Relaxed structures: Fm-3m LaBi(100) on P6/mmm NbB2(0001)

6 cells of LaBi(100) on 15 of NbB2(0001), with [01-1] along [11-20]; the film is strained by −0.9% and −4.6% in the plane and +0.4% along its normal. The learned potential PET-MAD placed the film on the substrate, for up to three pairs of terminations. DFT then relaxed up to 6 Å on each side of the interface, with the rest of the substrate held and the rest of the film rigid, and the same atoms of each slab alone.

The interface (120 B, 24 Bi, 24 La and 60 Nb atoms), relaxed in r2SCAN+rVV10:
228
Lattice="-9.2947 0 0 4.6474 -13.4158 0 0 0 38.4" pbc="T T F"
B -3.1 -12.526 7.068
B -0.002 -12.526 7.068
B 3.096 -12.526 7.068
B -4.648 -11.63 7.067
B -1.55 -11.63 7.067
B 1.548 -11.63 7.067
B -4.649 -9.843 7.068
B -1.551 -9.843 7.068
B 1.547 -9.843 7.068
B -3.099 -8.947 7.067
B -0.001 -8.947 7.067
B 3.097 -8.947 7.067
B -6.198 -7.16 7.068
B -3.1 -7.16 7.068
B -0.002 -7.16 7.068
B -4.648 -6.264 7.067
B -1.55 -6.264 7.067
B 1.548 -6.264 7.067
B -4.649 -4.476 7.068
B -1.551 -4.476 7.068
B 1.547 -4.476 7.068
B -6.197 -3.581 7.067
B -3.099 -3.581 7.067
B -0.001 -3.581 7.067
B -6.198 -1.793 7.068
B -3.1 -1.793 7.068
B -0.002 -1.793 7.068
B -7.746 -0.898 7.067
B -4.648 -0.898 7.067
B -1.55 -0.898 7.067
Nb -3.099 -10.736 8.7
Nb -0.001 -10.736 8.7
Nb 3.097 -10.736 8.7
Nb -4.649 -8.053 8.7
Nb -1.55 -8.053 8.7
Nb 1.548 -8.053 8.7
Nb -6.198 -5.37 8.7
Nb -3.1 -5.37 8.7
Nb -0.001 -5.37 8.7
Nb -7.747 -2.687 8.7
Nb -4.649 -2.687 8.7
Nb -1.55 -2.687 8.7
Nb -6.198 -0.003 8.7
Nb -3.099 -0.003 8.7
Nb -0.001 -0.003 8.7
B -3.099 -12.523 10.371
B -0.001 -12.523 10.371
B 3.097 -12.523 10.371
B -4.648 -11.629 10.371
B -1.549 -11.629 10.371
B 1.549 -11.629 10.371
B -4.648 -9.84 10.371
B -1.55 -9.84 10.371
B 1.548 -9.84 10.371
B -3.098 -8.946 10.371
B 0 -8.946 10.371
B 3.098 -8.946 10.371
B -6.197 -7.157 10.371
B -3.099 -7.157 10.371
B -0.001 -7.157 10.371
B -4.648 -6.263 10.371
B -1.549 -6.263 10.371
B 1.549 -6.263 10.371
B -4.648 -4.473 10.371
B -1.55 -4.473 10.371
B 1.548 -4.473 10.371
B -6.197 -3.58 10.371
B -3.099 -3.58 10.371
B 0 -3.58 10.371
B -6.197 -1.79 10.371
B -3.099 -1.79 10.371
B -0.001 -1.79 10.371
B -7.746 -0.896 10.371
B -4.648 -0.896 10.371
B -1.549 -0.896 10.371
Nb -3.098 -10.733 12.03
Nb 0 -10.733 12.03
Nb 3.098 -10.733 12.03
Nb -4.647 -8.05 12.03
Nb -1.549 -8.05 12.03
Nb 1.549 -8.05 12.03
Nb -6.197 -5.366 12.03
Nb -3.098 -5.366 12.03
Nb 0 -5.366 12.03
Nb -7.746 -2.683 12.03
Nb -4.647 -2.683 12.03
Nb -1.549 -2.683 12.03
Nb -6.196 0 12.03
Nb -3.098 0 12.03
Nb 0 0 12.03
B -3.098 -12.521 13.69
B 0 -12.521 13.69
B 3.098 -12.521 13.69
B -4.647 -11.627 13.69
B -1.549 -11.627 13.69
B 1.549 -11.627 13.69
B -4.647 -9.838 13.69
B -1.549 -9.838 13.69
B 1.549 -9.838 13.69
B -3.098 -8.944 13.69
B 0 -8.944 13.69
B 3.098 -8.944 13.69
B -6.196 -7.155 13.69
B -3.098 -7.155 13.69
B 0 -7.155 13.69
B -4.647 -6.261 13.69
B -1.549 -6.261 13.69
B 1.549 -6.261 13.69
B -4.647 -4.472 13.69
B -1.549 -4.472 13.69
B 1.549 -4.472 13.69
B -6.196 -3.578 13.69
B -3.098 -3.578 13.69
B 0 -3.578 13.69
B -6.196 -1.789 13.69
B -3.098 -1.789 13.69
B 0 -1.789 13.69
B -7.746 -0.894 13.69
B -4.647 -0.894 13.69
B -1.549 -0.894 13.69
Nb 4.647 -13.413 15.345
Nb -3.105 -10.738 15.338
Nb 0.004 -10.733 15.336
Nb 3.098 -10.729 15.332
Nb -1.549 -8.056 15.34
Nb -4.648 -8.042 15.344
Nb 1.553 -8.048 15.344
Nb -6.196 -5.36 15.34
Nb -3.097 -5.374 15.344
Nb -0.003 -5.367 15.344
Nb -7.749 -2.682 15.336
Nb -4.641 -2.678 15.338
Nb -1.548 -2.686 15.332
Nb -6.197 0 15.337
Nb -3.098 -0.002 15.344
B -3.092 -12.523 17.025
B -0.01 -12.522 17.021
B 3.098 -12.499 16.997
B -4.649 -11.612 17.018
B -1.547 -11.632 17.023
B 1.557 -11.609 17.015
B -1.551 -9.858 17.027
B -4.66 -9.842 17.037
B 1.559 -9.84 17.038
B -3.102 -8.959 17.025
B 0.01 -8.958 17.026
B 3.1 -8.955 17.044
B -3.099 -7.167 17.017
B 0.001 -7.168 17.017
B -6.198 -7.139 17.002
B -1.546 -6.276 17.002
B -4.645 -6.249 17.017
B 1.55 -6.247 17.016
B -4.642 -4.457 17.024
B -1.55 -4.46 17.044
B 1.541 -4.457 17.026
B -6.194 -3.557 17.027
B -3.084 -3.574 17.036
B -0.009 -3.575 17.039
B -6.199 -1.784 17.023
B -3.095 -1.804 17.015
B -0.007 -1.807 17.017
B -7.735 -0.893 17.023
B -4.654 -0.893 17.022
B -1.548 -0.917 16.997
Nb 1.575 -13.412 18.455
Nb -3.108 -10.754 18.547
Nb 0.011 -10.756 18.549
Nb -1.547 -8.071 18.527
Nb -4.673 -8.027 18.52
Nb 1.579 -8.025 18.525
Nb -3.07 -5.389 18.52
Nb -0.028 -5.389 18.525
Nb -6.196 -5.345 18.527
Nb -4.634 -2.661 18.546
Nb -0.029 -0.004 18.459
Nb -7.753 -2.659 18.55
Nb -6.195 0 18.633
Nb 3.097 -10.774 18.686
Nb -1.549 -2.641 18.686
Bi -1.54 -11.347 21.014
Bi -6.192 -6.886 20.999
Bi -1.535 -6.527 20.998
Bi -6.188 -2.067 21.014
La 0.967 -13.413 21.402
La -8.681 -0.001 21.416
La -3.751 -8.978 21.5
La 0.678 -8.99 21.502
La -3.972 -4.429 21.5
La 0.894 -4.431 21.503
Bi 3.117 -11.04 21.595
Bi -1.538 -2.374 21.595
Bi -3.844 -13.413 24.725
Bi 0.786 -13.414 24.717
La -6.178 -6.727 24.739
La -1.528 -6.685 24.739
La -1.527 -11.194 24.754
La 3.117 -11.161 24.758
Bi -3.815 -8.932 24.778
Bi 0.759 -8.932 24.782
Bi -3.89 -4.48 24.779
Bi 0.831 -4.479 24.782
La -1.529 -2.25 24.758
La -6.177 -2.217 24.754
La -3.85 -13.411 28.089
La 0.797 -13.411 28.089
Bi -1.53 -11.178 28.057
Bi 3.118 -11.178 28.057
La -3.85 -8.94 28.089
La 0.797 -8.94 28.089
Bi -6.177 -6.706 28.057
Bi -1.53 -6.706 28.057
La -3.85 -4.468 28.089
La 0.797 -4.468 28.089
Bi -6.177 -2.235 28.057
Bi -1.53 -2.235 28.057
La -1.529 -11.168 31.279
La 3.118 -11.168 31.279
La -6.176 -6.696 31.279
La -1.529 -6.696 31.279
La -6.176 -2.224 31.279
La -1.529 -2.224 31.279
Bi -3.853 -13.407 31.408
Bi 0.794 -13.407 31.408
Bi -3.853 -8.935 31.408
Bi 0.794 -8.935 31.408
Bi -3.853 -4.463 31.408
Bi 0.794 -4.463 31.408

The strained slab of Fm-3m LaBi(100) alone (24 Bi and 24 La atoms), relaxed in r2SCAN+rVV10:
48
Lattice="-9.2947 0 0 4.6474 -13.4158 0 0 0 23.04" pbc="T T F"
Bi -1.493 -11.176 6.461
Bi 3.155 -11.176 6.46
Bi -6.14 -6.704 6.461
Bi -1.493 -6.704 6.46
Bi -6.14 -2.232 6.461
Bi -1.493 -2.232 6.461
La -3.817 -13.413 6.627
La 0.831 -13.413 6.628
La -3.817 -8.941 6.628
La 0.831 -8.941 6.628
La -3.817 -4.469 6.628
La 0.831 -4.469 6.628
La -1.493 -11.181 9.85
La 3.155 -11.181 9.849
La -6.14 -6.709 9.849
La -1.492 -6.709 9.848
La -6.14 -2.237 9.849
La -1.493 -2.237 9.85
Bi -3.816 -8.944 9.885
Bi 0.831 -8.945 9.885
Bi -3.816 -4.473 9.885
Bi 0.831 -4.473 9.885
Bi -8.463 -0.001 9.885
Bi -3.816 -0.001 9.885
Bi -1.492 -11.187 13.175
Bi 3.155 -11.187 13.175
La -3.812 -8.948 13.207
La 0.835 -8.948 13.207
Bi -6.139 -6.715 13.175
Bi -1.492 -6.715 13.175
La -3.812 -4.476 13.207
La 0.835 -4.476 13.207
Bi -6.139 -2.243 13.175
Bi -1.492 -2.243 13.175
La -8.46 -0.004 13.207
La -3.812 -0.004 13.207
La -1.491 -11.177 16.398
La 3.156 -11.177 16.398
La -6.139 -6.705 16.398
La -1.491 -6.705 16.398
La -6.139 -2.233 16.398
La -1.491 -2.233 16.398
Bi -3.815 -8.944 16.526
Bi 0.832 -8.944 16.526
Bi -3.815 -4.472 16.526
Bi 0.832 -4.472 16.526
Bi -8.463 0 16.526
Bi -3.815 0 16.526

The interface (120 B, 24 Bi, 24 La and 60 Nb atoms), relaxed in r2SCAN+rVV10:
228
Lattice="-9.2947 0 0 4.6474 -13.4158 0 0 0 38.4" pbc="T T F"
Nb -3.096 -10.732 7.219
Nb 0.002 -10.732 7.219
Nb 3.101 -10.732 7.219
Nb -4.645 -8.049 7.219
Nb -1.547 -8.049 7.219
Nb 1.551 -8.049 7.219
Nb -6.194 -5.366 7.219
Nb -3.096 -5.366 7.219
Nb 0.002 -5.366 7.219
Nb -7.743 -2.683 7.219
Nb -4.645 -2.683 7.219
Nb -1.547 -2.683 7.219
Nb -9.292 0.001 7.219
Nb -6.194 0.001 7.219
Nb -3.096 0.001 7.219
B -3.098 -12.521 8.712
B 0 -12.521 8.712
B 3.099 -12.521 8.712
B -4.647 -11.628 8.713
B -1.549 -11.628 8.713
B 1.549 -11.628 8.713
B -4.647 -9.838 8.712
B -1.549 -9.838 8.712
B 1.55 -9.838 8.712
B -3.098 -8.944 8.713
B 0 -8.944 8.713
B 3.099 -8.944 8.713
B -6.196 -7.155 8.712
B -3.098 -7.155 8.712
B 0 -7.155 8.712
B -4.647 -6.261 8.713
B -1.549 -6.261 8.713
B 1.549 -6.261 8.713
B -4.647 -4.471 8.712
B -1.549 -4.471 8.712
B 1.55 -4.471 8.712
B -6.196 -3.578 8.713
B -3.098 -3.578 8.713
B 0 -3.578 8.713
B -6.196 -1.788 8.712
B -3.098 -1.788 8.712
B 0 -1.788 8.712
B -7.745 -0.895 8.713
B -4.647 -0.895 8.713
B -1.549 -0.895 8.713
Nb -3.097 -10.732 10.439
Nb 0.001 -10.732 10.439
Nb 3.1 -10.732 10.439
Nb -4.646 -8.049 10.439
Nb -1.548 -8.049 10.439
Nb 1.55 -8.049 10.439
Nb -6.195 -5.366 10.439
Nb -3.097 -5.366 10.439
Nb 0.001 -5.366 10.439
Nb -7.744 -2.683 10.439
Nb -4.646 -2.683 10.439
Nb -1.548 -2.683 10.439
Nb -9.293 0 10.439
Nb -6.195 0 10.439
Nb -3.097 0 10.439
B -3.098 -12.521 12.077
B 0 -12.521 12.077
B 3.098 -12.521 12.077
B -4.647 -11.627 12.077
B -1.549 -11.627 12.077
B 1.549 -11.627 12.077
B -4.647 -9.838 12.077
B -1.549 -9.838 12.077
B 1.549 -9.838 12.077
B -3.098 -8.944 12.077
B 0 -8.944 12.077
B 3.098 -8.944 12.077
B -6.196 -7.155 12.077
B -3.098 -7.155 12.077
B 0 -7.155 12.077
B -4.647 -6.261 12.077
B -1.549 -6.261 12.077
B 1.549 -6.261 12.077
B -4.647 -4.472 12.077
B -1.549 -4.472 12.077
B 1.549 -4.472 12.077
B -6.196 -3.578 12.077
B -3.098 -3.578 12.077
B 0 -3.578 12.077
B -6.196 -1.789 12.077
B -3.098 -1.789 12.077
B 0 -1.789 12.077
B -7.746 -0.894 12.077
B -4.647 -0.894 12.077
B -1.549 -0.894 12.077
Nb -3.098 -10.733 13.737
Nb 0 -10.733 13.737
Nb 3.098 -10.733 13.737
Nb -4.647 -8.05 13.737
Nb -1.549 -8.05 13.737
Nb 1.549 -8.05 13.737
Nb -6.197 -5.366 13.737
Nb -3.098 -5.366 13.737
Nb 0 -5.366 13.737
Nb -7.746 -2.683 13.737
Nb -4.647 -2.683 13.737
Nb -1.549 -2.683 13.737
Nb -6.196 0 13.737
Nb -3.098 0 13.737
Nb 0 0 13.737
B -3.1 -12.52 15.405
B 0 -12.519 15.405
B 3.098 -12.524 15.421
B -4.653 -11.633 15.413
B -1.547 -11.626 15.403
B 1.558 -11.632 15.414
B -4.659 -9.838 15.411
B -1.551 -9.844 15.392
B 1.557 -9.837 15.409
B -3.101 -8.948 15.388
B 0.005 -8.947 15.389
B 3.099 -8.944 15.41
B -6.197 -7.155 15.407
B -3.103 -7.152 15.388
B 0.003 -7.151 15.387
B -4.654 -6.261 15.408
B -1.547 -6.256 15.392
B 1.561 -6.261 15.411
B -7.741 -4.466 15.412
B -4.655 -4.466 15.413
B -1.551 -4.473 15.406
B -6.196 -3.574 15.42
B -3.097 -3.58 15.407
B 0 -3.579 15.408
B -6.199 -1.787 15.398
B -3.096 -1.786 15.402
B -0.006 -1.786 15.404
B -7.742 -0.897 15.4
B -4.648 -0.897 15.399
B -1.547 -0.896 15.4
Nb -3.12 -10.725 17.044
Nb 0.021 -10.722 17.046
Nb -4.642 -8.046 17.047
Nb -1.549 -8.049 16.961
Nb 1.543 -8.048 17.046
Nb -3.117 -5.38 17.047
Nb 0.02 -5.378 17.047
Nb -7.753 -2.662 17.047
Nb -4.641 -2.66 17.045
Nb -1.551 -2.683 17.027
Nb -6.195 -0.001 17.017
Nb -3.103 -0.022 17.046
Nb 0.006 -0.02 17.048
Nb 3.098 -10.729 17.076
Nb -6.195 -5.37 17.067
B -1.549 -11.603 18.635
B -1.55 -4.497 18.635
B -3.087 -12.509 18.659
B -0.01 -12.508 18.66
B 3.098 -12.527 18.687
B -4.643 -11.64 18.748
B 1.544 -11.641 18.746
B -1.55 -9.838 18.68
B -3.074 -8.934 18.67
B -0.023 -8.934 18.673
B 3.098 -8.946 18.657
B -6.198 -7.152 18.658
B -3.076 -7.166 18.685
B -0.023 -7.165 18.688
B -1.549 -6.262 18.692
B -7.747 -4.456 18.723
B -4.645 -4.456 18.725
B -6.196 -3.567 18.682
B -3.092 -3.595 18.665
B -0.009 -3.594 18.665
B -6.197 -1.793 18.722
B -1.55 -0.891 18.714
B -4.648 -9.828 18.804
B 1.55 -9.829 18.801
B -4.651 -6.264 18.805
B 1.553 -6.264 18.81
B -3.09 -1.809 18.785
B -0.011 -1.81 18.788
B -7.734 -0.875 18.776
B -4.657 -0.875 18.773
La -1.556 -8.118 20.988
La -1.556 -12.707 21.051
La -1.555 -3.514 21.086
La 3.085 -12.576 21.347
Bi -3.908 -10.354 21.321
Bi 0.786 -10.354 21.334
La -6.211 -8.11 21.274
Bi -3.873 -5.897 21.345
Bi 0.755 -5.893 21.35
La -6.207 -3.713 21.328
Bi -8.514 -1.411 21.356
Bi -3.897 -1.417 21.351
Bi -1.557 -12.589 24.573
La -3.877 -10.353 24.629
La 0.763 -10.354 24.634
Bi -1.557 -8.124 24.568
La -3.877 -5.892 24.64
La 0.764 -5.893 24.642
Bi -1.557 -3.656 24.582
Bi 3.091 -12.602 24.673
Bi -6.203 -8.122 24.664
Bi -6.204 -3.64 24.663
La -8.527 -1.414 24.67
La -3.881 -1.414 24.671
Bi -3.882 -10.36 27.936
Bi 0.765 -10.36 27.936
Bi -3.882 -5.888 27.936
Bi 0.766 -5.888 27.936
Bi -8.529 -1.416 27.936
Bi -3.882 -1.416 27.936
La -1.555 -12.593 27.968
La 3.092 -12.593 27.968
La -6.202 -8.121 27.968
La -1.555 -8.121 27.968
La -6.202 -3.649 27.968
La -1.555 -3.649 27.968
La -3.881 -10.349 31.158
La 0.766 -10.349 31.158
La -3.881 -5.877 31.158
La 0.766 -5.877 31.158
La -8.528 -1.405 31.158
La -3.881 -1.405 31.158
Bi -1.558 -12.588 31.287
Bi 3.09 -12.588 31.287
Bi -6.205 -8.116 31.287
Bi -1.558 -8.116 31.287
Bi -6.205 -3.644 31.287
Bi -1.558 -3.644 31.287
